Relaxed structures: Pnma Ni2Si(100) on P21/c BaO2H2(001)

4 cells of Ni2Si(100) on 2 of BaO2H2(001), with [011] along [010]; the film is strained by +4.8% and −3.8% in the plane and −0.1% along its normal. The learned potential PET-MAD placed the film on the substrate, for up to three pairs of terminations. DFT then relaxed up to 6 Å on each side of the interface, with the rest of the substrate held and the rest of the film rigid, and the same atoms of each slab alone.

The interface (32 Ba, 64 H, 80 Ni, 64 O and 40 Si atoms), relaxed in r2SCAN+rVV10:
280
Lattice="0 7.7902 0 -13.3965 0 0 0 0 43.2" pbc="T T F"
Ba -13.1 3.865 6.763
Ba -6.402 3.865 6.763
H -9.771 4.012 6.933
H -3.072 4.012 6.933
O -10.565 3.449 7.03
O -3.867 3.449 7.03
H -10.984 5.718 7.026
H -4.286 5.718 7.026
O -8.314 5.296 7.221
O -1.615 5.296 7.221
O -7.405 1.445 7.321
O -0.707 1.445 7.321
Ba -9.963 0.975 7.394
Ba -3.265 0.975 7.394
O -11.582 6.317 7.493
O -4.884 6.317 7.493
H -13.259 1.226 7.75
H -6.561 1.226 7.75
H -8.896 5.841 7.77
H -2.198 5.841 7.77
H -10.381 6.612 8.671
H -3.683 6.612 8.671
H -8.11 2.004 9.094
H -1.412 2.004 9.094
O -11.903 1.167 9.243
O -5.205 1.167 9.243
O -9.555 6.791 9.189
O -2.856 6.791 9.189
H -12.308 2.044 9.341
H -5.61 2.044 9.341
Ba -6.839 6.752 9.261
Ba -0.141 6.752 9.261
H -7.277 3.701 9.404
H -0.579 3.701 9.404
O -13.042 3.96 9.429
O -6.344 3.96 9.429
O -8.757 2.253 9.776
O -2.059 2.253 9.776
Ba -10.438 4.277 9.93
Ba -3.74 4.277 9.93
Ba -10.16 0.403 11.311
Ba -3.462 0.403 11.311
O -11.893 6.209 11.467
O -5.195 6.209 11.467
O -7.55 0.046 11.824
O -0.852 0.046 11.824
H -8.307 6.041 11.818
H -1.609 6.041 11.818
H -13.338 7.479 11.847
H -6.64 7.479 11.847
O -8.687 5.148 11.945
O -1.988 5.148 11.945
Ba -7.064 2.765 11.96
Ba -0.365 2.765 11.96
H -12.49 5.743 12.08
H -5.791 5.743 12.08
O -11.094 2.829 12.167
O -4.396 2.829 12.167
H -10.279 2.742 12.721
H -3.581 2.742 12.721
H -7.395 5.048 13.145
H -0.696 5.048 13.145
O -13.278 4.962 13.699
O -6.58 4.962 13.699
H -11.883 2.047 13.786
H -5.184 2.047 13.786
O -8.987 2.642 13.921
O -2.289 2.642 13.921
Ba -10.61 5.025 13.906
Ba -3.912 5.025 13.906
H -11.034 0.311 14.019
H -4.336 0.311 14.019
H -9.366 1.75 14.048
H -2.668 1.75 14.048
O -10.123 7.744 14.043
O -3.425 7.744 14.043
O -12.489 1.574 14.387
O -5.791 1.574 14.387
Ba -7.519 7.395 14.609
Ba -0.821 7.395 14.609
Ba -7.209 3.5 15.88
Ba -0.511 3.5 15.88
O -8.937 5.469 16.101
O -2.239 5.469 16.101
O -11.303 3.849 16.446
O -4.605 3.849 16.446
H -12.06 5.645 16.44
H -5.362 5.645 16.44
H -10.392 4.206 16.469
H -3.694 4.206 16.469
Ba -10.816 1.13 16.582
Ba -4.118 1.13 16.582
O -12.439 6.537 16.568
O -5.741 6.537 16.568
H -9.544 5.943 16.703
H -2.846 5.943 16.703
O -8.148 1.067 16.789
O -1.45 1.067 16.789
H -7.334 1.153 17.344
H -0.635 1.153 17.344
H -11.147 6.637 17.768
H -4.449 6.637 17.768
O -10.332 6.724 18.322
O -3.634 6.724 18.322
H -8.937 1.848 18.409
H -2.239 1.848 18.409
O -12.74 1.253 18.544
O -6.041 1.253 18.544
Ba -7.665 6.66 18.529
Ba -0.966 6.66 18.529
H -8.089 3.584 18.642
H -1.39 3.584 18.642
H -13.119 2.146 18.671
H -6.421 2.146 18.671
O -7.178 3.941 18.665
O -0.48 3.941 18.665
O -9.566 2.334 18.972
O -2.871 2.329 18.972
Ba -11.247 4.261 19.225
Ba -4.56 4.282 19.191
Ba -10.972 0.437 20.522
Ba -4.297 0.388 20.53
O -8.363 0.193 20.831
O -1.664 0.198 20.864
H -9.076 6.074 20.901
O -12.712 6.241 20.876
O -6.04 6.202 20.898
H -7.427 7.736 20.896
H -0.729 7.725 20.877
H -6.755 5.562 21.005
H -2.362 6.087 20.978
O -9.3 5.153 21.099
O -2.707 5.187 21.075
H -13.374 5.587 21.135
O -11.959 2.822 21.305
O -5.139 2.837 21.317
Ba -1.277 2.895 21.259
Ba -7.862 2.837 21.384
H -4.482 2.651 22.02
H -12.097 2.35 22.149
Ba -11.189 4.806 23.104
Ba -4.55 4.924 23.149
H -5.854 1.885 23.278
O -3.162 2.62 23.315
Ba -7.978 6.91 23.296
O -6.519 1.197 23.388
O -0.408 4.487 23.439
Ba -1.173 7.095 23.371
O -10.552 7.512 23.383
O -13.159 1.462 23.533
H -3.254 1.664 23.479
H -9.884 1.799 23.532
O -9.648 2.74 23.539
O -3.765 7.469 23.478
H -11.307 0.287 23.626
O -7.108 4.434 23.596
H -4.577 0.155 23.73
H -13.227 2.403 23.766
H -1.174 4.02 23.825
H -7.703 3.746 23.946
Ni -3.294 2.992 25.342
Ni -6.687 1.14 25.378
Ni -0.007 4.962 25.415
Ni -10.156 7.078 25.401
Ni -9.951 2.995 25.527
Ni -3.396 6.963 25.514
Ni -13.322 1.126 25.57
Ni -6.71 4.91 25.555
Si -2.285 5.001 26.091
Si -5.543 3.031 26.178
Si -12.33 6.946 26.211
Si -8.901 1.108 26.25
Si -5.615 6.9 26.325
Si -2.191 1.085 26.412
Si -12.211 3.033 26.427
Si -8.924 4.951 26.377
Ni -11.157 5.032 26.49
Ni -7.859 6.942 26.507
Ni -4.481 1.108 26.563
Ni -1.118 3.104 26.588
Ni -4.451 4.947 26.759
Ni -1.136 6.878 26.778
Ni -11.134 1.067 26.9
Ni -7.755 2.998 26.884
Ni -6.623 0.901 27.731
Ni -3.277 2.885 27.719
Ni -13.266 4.86 27.743
Ni -9.953 6.772 27.736
Ni -0.169 1.274 27.939
Ni -10.156 3.27 27.92
Ni -6.787 5.23 27.922
Ni -3.488 7.135 27.922
Ni -2.272 5.07 28.487
Ni -8.983 1.183 28.614
Ni -5.64 3.121 28.559
Ni -12.319 7.033 28.601
Si -4.535 1.187 28.874
Si -1.184 3.143 28.885
Si -11.209 5.088 28.867
Si -7.869 7.03 28.871
Si -4.525 5.107 29.041
Si -7.874 3.156 29.135
Si -1.196 7.05 29.062
Si -11.234 1.207 29.151
Ni -2.306 1.19 29.439
Ni -12.34 3.142 29.43
Ni -8.971 5.085 29.437
Ni -5.628 7.027 29.45
Ni -6.821 1.341 30.117
Ni -3.486 3.316 30.1
Ni -0.148 5.249 30.11
Ni -10.169 7.177 30.123
Ni -6.526 4.728 30.346
Ni -3.182 6.653 30.338
Ni -13.259 0.827 30.357
Ni -9.899 2.789 30.354
Ni -4.395 0.967 31.159
Ni -1.046 2.914 31.159
Ni -11.093 4.862 31.159
Ni -7.744 6.81 31.159
Si -8.85 0.965 31.314
Si -5.501 2.912 31.314
Si -2.152 4.86 31.314
Si -12.199 6.807 31.314
Si -2.152 0.965 31.69
Si -12.2 2.912 31.69
Si -8.851 4.86 31.69
Si -5.502 6.807 31.69
Ni -11.092 0.966 31.855
Ni -7.743 2.914 31.855
Ni -4.394 4.861 31.855
Ni -1.045 6.809 31.855
Ni -6.585 0.884 32.566
Ni -3.236 2.831 32.566
Ni -13.283 4.779 32.566
Ni -9.934 6.726 32.566
Ni -0.064 1.213 32.812
Ni -10.111 3.16 32.812
Ni -6.762 5.108 32.812
Ni -3.413 7.056 32.812
Ni -8.964 1.146 33.656
Si -4.498 1.138 33.681
Ni -5.615 3.094 33.656
Si -1.149 3.085 33.681
Si -11.197 5.033 33.681
Ni -2.266 5.041 33.656
Ni -12.313 6.989 33.656
Si -7.847 6.98 33.681
Ni -2.256 1.129 34.105
Ni -12.304 3.076 34.105
Ni -8.955 5.024 34.105
Ni -5.605 6.971 34.105
Si -11.184 1.117 34.197
Si -7.835 3.065 34.197
Si -4.486 5.013 34.197
Si -1.137 6.96 34.197
Ni -6.742 1.171 35.093
Ni -3.393 3.119 35.093
Ni -0.043 5.066 35.093
Ni -10.091 7.014 35.093
Ni -13.332 0.972 35.305
Ni -9.983 2.92 35.305
Ni -6.634 4.867 35.305
Ni -3.285 6.815 35.305
Ni -4.419 1.021 35.976
Ni -1.07 2.968 35.976
Ni -11.117 4.916 35.976
Ni -7.768 6.863 35.976
Si -8.89 1.026 36.102
Si -5.54 2.974 36.102
Si -2.191 4.922 36.102
Si -12.239 6.869 36.102
Si -2.191 1.035 36.39
Si -12.238 2.982 36.39
Si -8.889 4.93 36.39
Si -5.54 6.878 36.39
Ni -11.125 1.024 36.501
Ni -7.776 2.971 36.501
Ni -4.427 4.919 36.501
Ni -1.077 6.866 36.501

The strained slab of Pnma Ni2Si(100) alone (80 Ni and 40 Si atoms), relaxed in r2SCAN+rVV10:
120
Lattice="0 7.7902 0 -13.3965 0 0 0 0 25.6" pbc="T T F"
Ni -6.719 1.153 7.202
Ni -3.369 3.1 7.202
Ni -0.02 5.048 7.202
Ni -10.068 6.995 7.202
Ni -13.392 1.112 7.427
Ni -10.043 3.06 7.427
Ni -6.694 5.007 7.427
Ni -3.345 6.955 7.427
Si -8.942 1.137 7.793
Si -5.593 3.085 7.793
Si -2.244 5.032 7.793
Si -12.291 6.98 7.793
Si -2.239 1.128 8.024
Si -12.287 3.076 8.024
Si -8.937 5.023 8.024
Si -5.588 6.971 8.024
Ni -4.499 1.175 8.321
Ni -1.15 3.123 8.321
Ni -11.197 5.071 8.321
Ni -7.848 7.018 8.321
Ni -11.147 1.087 8.547
Ni -7.798 3.034 8.547
Ni -4.449 4.982 8.547
Ni -1.099 6.929 8.547
Ni -6.593 0.914 9.549
Ni -3.244 2.862 9.549
Ni -13.291 4.81 9.549
Ni -9.942 6.757 9.549
Ni -0.187 1.395 9.81
Ni -10.234 3.343 9.81
Ni -6.885 5.29 9.81
Ni -3.536 7.238 9.81
Ni -9.015 1.233 10.205
Ni -5.666 3.18 10.205
Ni -2.317 5.128 10.205
Ni -12.364 7.075 10.205
Si -4.571 1.271 10.695
Si -1.222 3.218 10.695
Si -11.269 5.166 10.695
Si -7.92 7.113 10.695
Si -11.27 1.269 10.809
Si -7.921 3.216 10.809
Si -4.572 5.164 10.809
Si -1.223 7.111 10.809
Ni -2.32 1.234 11.292
Ni -12.368 3.182 11.292
Ni -9.019 5.13 11.292
Ni -5.67 7.077 11.292
Ni -6.883 1.426 11.901
Ni -3.534 3.374 11.901
Ni -0.184 5.322 11.901
Ni -10.232 7.269 11.901
Ni -13.23 0.807 12.163
Ni -9.881 2.755 12.163
Ni -6.532 4.702 12.163
Ni -3.183 6.65 12.163
Ni -4.405 0.974 12.974
Ni -1.056 2.922 12.974
Ni -11.104 4.869 12.974
Ni -7.754 6.817 12.974
Si -8.861 0.972 13.129
Si -5.512 2.919 13.129
Si -2.163 4.867 13.129
Si -12.21 6.814 13.129
Si -2.163 0.972 13.505
Si -12.21 2.92 13.505
Si -8.861 4.867 13.505
Si -5.512 6.815 13.505
Ni -11.102 0.973 13.67
Ni -7.753 2.921 13.67
Ni -4.404 4.869 13.67
Ni -1.055 6.816 13.67
Ni -6.596 0.891 14.381
Ni -3.247 2.838 14.381
Ni -13.294 4.786 14.381
Ni -9.945 6.734 14.381
Ni -0.074 1.22 14.627
Ni -10.122 3.168 14.627
Ni -6.773 5.115 14.627
Ni -3.424 7.063 14.627
Si -4.509 1.145 15.496
Ni -8.974 1.153 15.471
Ni -5.625 3.101 15.471
Si -1.16 3.092 15.496
Si -11.207 5.04 15.496
Ni -2.276 5.049 15.471
Ni -12.323 6.996 15.471
Si -7.858 6.988 15.496
Ni -2.267 1.136 15.919
Ni -12.314 3.083 15.919
Ni -8.965 5.031 15.919
Ni -5.616 6.979 15.919
Si -11.195 1.125 16.012
Si -7.846 3.072 16.012
Si -4.497 5.02 16.012
Si -1.147 6.967 16.012
Ni -6.752 1.178 16.907
Ni -3.403 3.126 16.907
Ni -0.054 5.073 16.907
Ni -10.101 7.021 16.907
Ni -13.342 0.98 17.12
Ni -9.993 2.927 17.12
Ni -6.644 4.875 17.12
Ni -3.295 6.822 17.12
Ni -4.429 1.028 17.791
Ni -1.08 2.975 17.791
Ni -11.127 4.923 17.791
Ni -7.778 6.871 17.791
Si -8.9 1.034 17.917
Si -5.551 2.981 17.917
Si -2.202 4.929 17.917
Si -12.249 6.877 17.917
Si -2.201 1.042 18.205
Si -12.248 2.99 18.205
Si -8.899 4.937 18.205
Si -5.55 6.885 18.205
Ni -11.135 1.031 18.316
Ni -7.786 2.978 18.316
Ni -4.437 4.926 18.316
Ni -1.088 6.874 18.316

The interface (32 Ba, 64 H, 80 Ni, 64 O and 40 Si atoms), relaxed in r2SCAN+rVV10:
280
Lattice="0 7.7902 0 -13.3965 0 0 0 0 44.8" pbc="T T F"
Ba -13.1 3.865 7.21
Ba -6.402 3.865 7.21
H -9.771 4.012 7.38
H -3.072 4.012 7.38
O -10.565 3.449 7.477
O -3.867 3.449 7.477
H -10.984 5.718 7.472
H -4.286 5.718 7.472
O -8.314 5.296 7.667
O -1.615 5.296 7.667
Ba -9.963 0.975 7.84
Ba -3.265 0.975 7.84
O -7.405 1.445 7.768
O -0.707 1.445 7.768
O -11.582 6.317 7.939
O -4.884 6.317 7.939
H -13.259 1.226 8.197
H -6.561 1.226 8.197
H -8.896 5.841 8.217
H -2.198 5.841 8.217
H -10.381 6.612 9.117
H -3.683 6.612 9.117
H -8.11 2.004 9.54
H -1.412 2.004 9.54
O -9.555 6.791 9.636
O -2.856 6.791 9.636
O -11.903 1.167 9.689
O -5.205 1.167 9.689
Ba -6.839 6.752 9.708
Ba -0.141 6.752 9.708
H -12.308 2.044 9.788
H -5.61 2.044 9.788
H -7.277 3.701 9.85
H -0.579 3.701 9.85
O -13.042 3.96 9.876
O -6.344 3.96 9.876
O -8.757 2.253 10.223
O -2.059 2.253 10.223
Ba -10.438 4.277 10.377
Ba -3.74 4.277 10.377
Ba -10.16 0.403 11.758
Ba -3.462 0.403 11.758
O -11.893 6.209 11.914
O -5.195 6.209 11.914
O -7.55 0.046 12.27
O -0.852 0.046 12.27
H -8.307 6.041 12.264
H -1.609 6.041 12.264
H -13.338 7.479 12.293
H -6.64 7.479 12.293
Ba -7.064 2.765 12.406
Ba -0.365 2.765 12.406
O -8.687 5.148 12.392
O -1.988 5.148 12.392
H -12.49 5.743 12.527
H -5.791 5.743 12.527
O -11.094 2.829 12.613
O -4.396 2.829 12.613
H -10.279 2.742 13.168
H -3.581 2.742 13.168
H -7.395 5.048 13.592
H -0.696 5.048 13.592
O -13.278 4.962 14.146
O -6.58 4.962 14.146
H -11.883 2.047 14.232
H -5.184 2.047 14.232
O -8.987 2.642 14.367
O -2.289 2.642 14.367
Ba -10.61 5.025 14.353
Ba -3.912 5.025 14.353
H -11.034 0.311 14.466
H -4.336 0.311 14.466
H -9.366 1.75 14.495
H -2.668 1.75 14.495
O -10.123 7.744 14.489
O -3.425 7.744 14.489
O -12.489 1.574 14.834
O -5.791 1.574 14.834
Ba -7.519 7.395 15.056
Ba -0.821 7.395 15.056
Ba -7.209 3.5 16.326
Ba -0.511 3.5 16.326
O -8.937 5.469 16.548
O -2.239 5.469 16.548
O -11.303 3.849 16.893
O -4.605 3.849 16.893
H -10.392 4.206 16.916
H -3.694 4.206 16.916
H -12.06 5.645 16.887
H -5.362 5.645 16.887
Ba -10.816 1.13 17.029
Ba -4.118 1.13 17.029
O -12.439 6.537 17.014
O -5.741 6.537 17.014
H -9.544 5.943 17.149
H -2.846 5.943 17.149
O -8.148 1.067 17.236
O -1.45 1.067 17.236
H -7.334 1.153 17.79
H -0.635 1.153 17.79
H -11.147 6.637 18.214
H -4.449 6.637 18.214
O -10.332 6.724 18.768
O -3.634 6.724 18.768
H -8.937 1.848 18.855
H -2.239 1.848 18.855
O -12.74 1.253 18.99
O -6.041 1.253 18.99
Ba -7.665 6.66 18.976
Ba -0.966 6.66 18.976
H -13.119 2.146 19.118
H -6.421 2.146 19.118
H -8.089 3.584 19.088
H -1.39 3.584 19.088
O -7.178 3.941 19.112
O -0.48 3.941 19.112
O -9.557 2.362 19.405
O -2.837 2.302 19.478
Ba -11.289 4.301 19.633
Ba -4.574 4.265 19.675
Ba -10.97 0.401 20.936
Ba -4.303 0.508 21.067
O -12.64 6.216 21.159
O -8.372 0.231 21.321
O -6.086 6.319 21.264
H -7.443 7.735 21.321
O -1.614 7.722 21.338
H -9.085 6.112 21.418
H -0.709 7.351 21.378
H -2.539 5.781 21.457
Ba -1.047 2.623 21.735
Ba -8.118 2.935 21.697
O -5.52 2.991 21.735
O -2.842 4.906 21.743
O -9.443 5.257 21.7
H -6.359 5.484 21.661
H -13.239 5.666 21.705
O -11.678 2.86 21.814
H -5.694 2.328 22.452
H -11.304 2.587 22.665
H -1.428 4.893 22.755
O -0.552 4.891 23.199
O -3.022 1.862 23.258
O -6.208 1.134 23.527
Ba -11.427 5.054 23.54
Ba -7.946 7.012 23.744
O -10.543 7.737 23.672
Ba -4.38 4.178 23.802
Ba -1.58 7.214 23.889
H -12.366 1.235 23.971
H -10.014 1.879 24.019
H -4.843 7.551 23.997
O -13.311 1.383 24.112
H -3.44 1.53 24.065
O -9.907 2.844 24.128
O -7.119 4.51 24.211
O -4.17 6.859 24.155
H -6.097 1.46 24.435
H -7.801 3.833 24.356
H -10.83 0.057 24.592
Ni -0.156 1.241 26.024
Ni -10.222 3.051 26.041
Ni -6.957 4.93 26.125
Ni -3.771 6.909 26.053
Si -9.213 1.203 26.909
Ni -4.781 1.197 26.888
Si -2.506 1.182 26.879
Si -12.514 3.149 26.92
Ni -1.428 3.207 26.909
Si -9.218 5.026 26.926
Ni -11.481 5.15 26.895
Si -2.571 5.146 26.869
Ni -8.15 7.029 26.942
Si -12.591 7.114 26.857
Si -5.897 3.114 26.956
Si -5.903 6.961 26.994
Ni -1.431 7.068 27.376
Ni -11.437 1.218 27.462
Ni -8.12 3.127 27.535
Ni -4.786 5.056 27.508
Ni -6.945 1.077 28.072
Ni -3.597 3.019 28.065
Ni -0.259 5.029 28.059
Ni -10.307 6.949 28.078
Ni -0.467 1.467 28.384
Ni -10.524 3.433 28.404
Ni -3.791 7.309 28.405
Ni -7.177 5.355 28.451
Ni -9.34 1.388 29.188
Ni -5.99 3.319 29.223
Ni -2.642 5.256 29.164
Ni -12.681 7.228 29.152
Si -4.867 1.373 29.256
Si -1.531 3.318 29.255
Si -11.594 5.28 29.272
Si -8.241 7.226 29.293
Si -1.544 7.25 29.634
Si -11.602 1.418 29.692
Si -4.89 5.306 29.733
Ni -2.647 1.39 29.846
Ni -12.715 3.351 29.836
Si -8.252 3.366 29.751
Ni -9.369 5.296 29.845
Ni -5.997 7.241 29.835
Ni -7.175 1.505 30.561
Ni -3.816 3.453 30.561
Ni -0.481 5.427 30.554
Ni -10.525 7.37 30.561
Ni -0.247 1.076 30.829
Ni -10.305 3.031 30.843
Ni -3.574 6.929 30.836
Ni -6.942 4.989 30.859
Ni -4.774 1.199 31.604
Ni -1.425 3.146 31.604
Ni -11.472 5.094 31.604
Ni -8.123 7.041 31.604
Si -9.23 1.196 31.759
Si -5.881 3.144 31.759
Si -2.531 5.091 31.759
Si -12.579 7.039 31.759
Si -2.532 1.196 32.135
Si -12.579 3.144 32.135
Si -9.23 5.091 32.135
Si -5.881 7.039 32.135
Ni -11.473 1.199 32.288
Ni -8.123 3.147 32.288
Ni -4.774 5.094 32.288
Ni -1.425 7.042 32.288
Ni -6.96 1.115 32.983
Ni -3.611 3.062 32.983
Ni -0.262 5.01 32.983
Ni -10.309 6.957 32.983
Ni -0.456 1.471 33.286
Ni -10.504 3.418 33.286
Ni -7.155 5.366 33.286
Ni -3.805 7.313 33.286
Ni -9.345 1.395 34.065
Si -4.888 1.399 34.093
Ni -5.996 3.342 34.065
Si -1.539 3.346 34.093
Si -11.586 5.294 34.093
Ni -2.647 5.29 34.065
Ni -12.694 7.237 34.065
Si -8.237 7.241 34.093
Si -11.581 1.393 34.602
Ni -2.644 1.386 34.638
Ni -12.691 3.333 34.638
Si -8.232 3.341 34.602
Ni -9.342 5.281 34.638
Si -4.883 5.288 34.602
Ni -5.993 7.228 34.638
Si -1.533 7.236 34.602
Ni -7.151 1.471 35.373
Ni -3.801 3.419 35.373
Ni -0.452 5.366 35.373
Ni -10.5 7.314 35.373
Ni -0.252 1.105 35.794
Ni -10.299 3.053 35.794
Ni -6.95 5 35.794
Ni -3.601 6.948 35.794
Ni -4.763 1.212 36.361
Ni -1.414 3.16 36.361
Ni -11.462 5.107 36.361
Ni -8.113 7.055 36.361
Ni -11.463 1.197 36.942
Si -2.514 1.185 36.935
Si -12.561 3.132 36.935
Ni -8.114 3.145 36.942
Si -9.212 5.08 36.935
Ni -4.765 5.092 36.942
Si -5.863 7.028 36.935
Ni -1.416 7.04 36.942
Si -9.203 1.158 36.969
Si -5.853 3.105 36.969
Si -2.504 5.053 36.969
Si -12.552 7 36.969
Ni -6.929 1.091 37.661
Ni -3.579 3.039 37.661
Ni -0.23 4.986 37.661
Ni -10.278 6.934 37.661

The strained slab of Pnma Ni2Si(100) alone (80 Ni and 40 Si atoms), relaxed in r2SCAN+rVV10:
120
Lattice="0 7.7902 0 -13.3965 0 0 0 0 25.6" pbc="T T F"
Ni -0.222 1.05 7.021
Ni -10.269 2.998 7.021
Ni -6.921 4.944 7.021
Ni -3.571 6.893 7.02
Si -2.493 1.11 7.653
Si -9.207 1.154 7.722
Si -12.54 3.058 7.654
Si -5.859 3.101 7.722
Si -9.192 5.005 7.654
Si -2.509 5.049 7.721
Si -12.557 6.996 7.721
Si -5.842 6.952 7.653
Ni -4.758 1.159 7.768
Ni -1.408 3.107 7.769
Ni -11.456 5.055 7.769
Ni -8.106 7.003 7.769
Ni -11.447 1.159 8.297
Ni -8.098 3.107 8.298
Ni -4.748 5.053 8.296
Ni -1.399 7.001 8.297
Ni -6.936 1.051 8.902
Ni -3.587 2.998 8.902
Ni -0.237 4.947 8.902
Ni -10.285 6.894 8.902
Ni -0.473 1.463 9.331
Ni -10.522 3.409 9.331
Ni -7.169 5.359 9.331
Ni -3.822 7.305 9.331
Ni -9.342 1.354 10.015
Ni -5.994 3.302 10.015
Ni -2.644 5.249 10.014
Ni -12.691 7.197 10.014
Si -4.886 1.365 10.126
Si -1.537 3.312 10.126
Si -11.584 5.26 10.126
Si -8.235 7.208 10.126
Si -11.605 1.403 10.532
Si -8.256 3.35 10.533
Si -4.907 5.298 10.531
Si -1.558 7.246 10.532
Ni -2.662 1.383 10.726
Ni -12.71 3.33 10.726
Ni -9.36 5.277 10.725
Ni -6.01 7.226 10.726
Ni -7.188 1.506 11.409
Ni -3.839 3.454 11.409
Ni -0.49 5.402 11.409
Ni -10.537 7.349 11.409
Ni -0.232 1.04 11.726
Ni -10.28 2.988 11.726
Ni -6.931 4.936 11.726
Ni -3.581 6.883 11.725
Ni -4.773 1.165 12.468
Ni -1.424 3.112 12.468
Ni -11.471 5.06 12.468
Ni -8.122 7.007 12.468
Si -9.229 1.162 12.623
Si -5.879 3.11 12.623
Si -2.53 5.057 12.623
Si -12.578 7.005 12.623
Si -2.531 1.162 12.999
Si -12.578 3.11 12.999
Si -9.229 5.057 12.999
Si -5.88 7.005 12.999
Ni -11.471 1.165 13.152
Ni -8.122 3.113 13.152
Ni -4.773 5.06 13.152
Ni -1.424 7.008 13.152
Ni -6.959 1.081 13.846
Ni -3.61 3.028 13.846
Ni -0.261 4.976 13.846
Ni -10.308 6.923 13.846
Ni -0.455 1.437 14.149
Ni -10.502 3.384 14.149
Ni -7.153 5.332 14.149
Ni -3.804 7.279 14.149
Ni -9.344 1.361 14.929
Ni -5.995 3.308 14.929
Ni -2.646 5.256 14.929
Ni -12.693 7.203 14.929
Si -4.887 1.365 14.957
Si -1.538 3.312 14.957
Si -11.585 5.26 14.957
Si -8.236 7.207 14.957
Si -11.58 1.359 15.465
Ni -2.643 1.352 15.501
Ni -12.69 3.299 15.501
Si -8.23 3.307 15.465
Ni -9.341 5.247 15.501
Si -4.881 5.254 15.465
Ni -5.992 7.194 15.501
Si -1.532 7.202 15.465
Ni -7.149 1.437 16.236
Ni -3.8 3.385 16.236
Ni -0.451 5.332 16.236
Ni -10.498 7.28 16.236
Ni -0.251 1.071 16.658
Ni -10.298 3.018 16.658
Ni -6.949 4.966 16.658
Ni -3.6 6.914 16.658
Ni -4.762 1.178 17.225
Ni -1.413 3.126 17.225
Ni -11.46 5.073 17.225
Ni -8.111 7.021 17.225
Si -9.201 1.124 17.833
Ni -11.462 1.163 17.806
Si -2.513 1.151 17.799
Si -12.56 3.098 17.799
Ni -8.113 3.111 17.806
Si -5.852 3.071 17.833
Si -9.211 5.046 17.799
Si -2.503 5.019 17.833
Ni -4.764 5.058 17.806
Si -12.55 6.966 17.833
Si -5.862 6.994 17.799
Ni -1.415 7.006 17.806
Ni -6.927 1.057 18.525
Ni -3.578 3.005 18.525
Ni -0.229 4.952 18.525
Ni -10.277 6.9 18.525
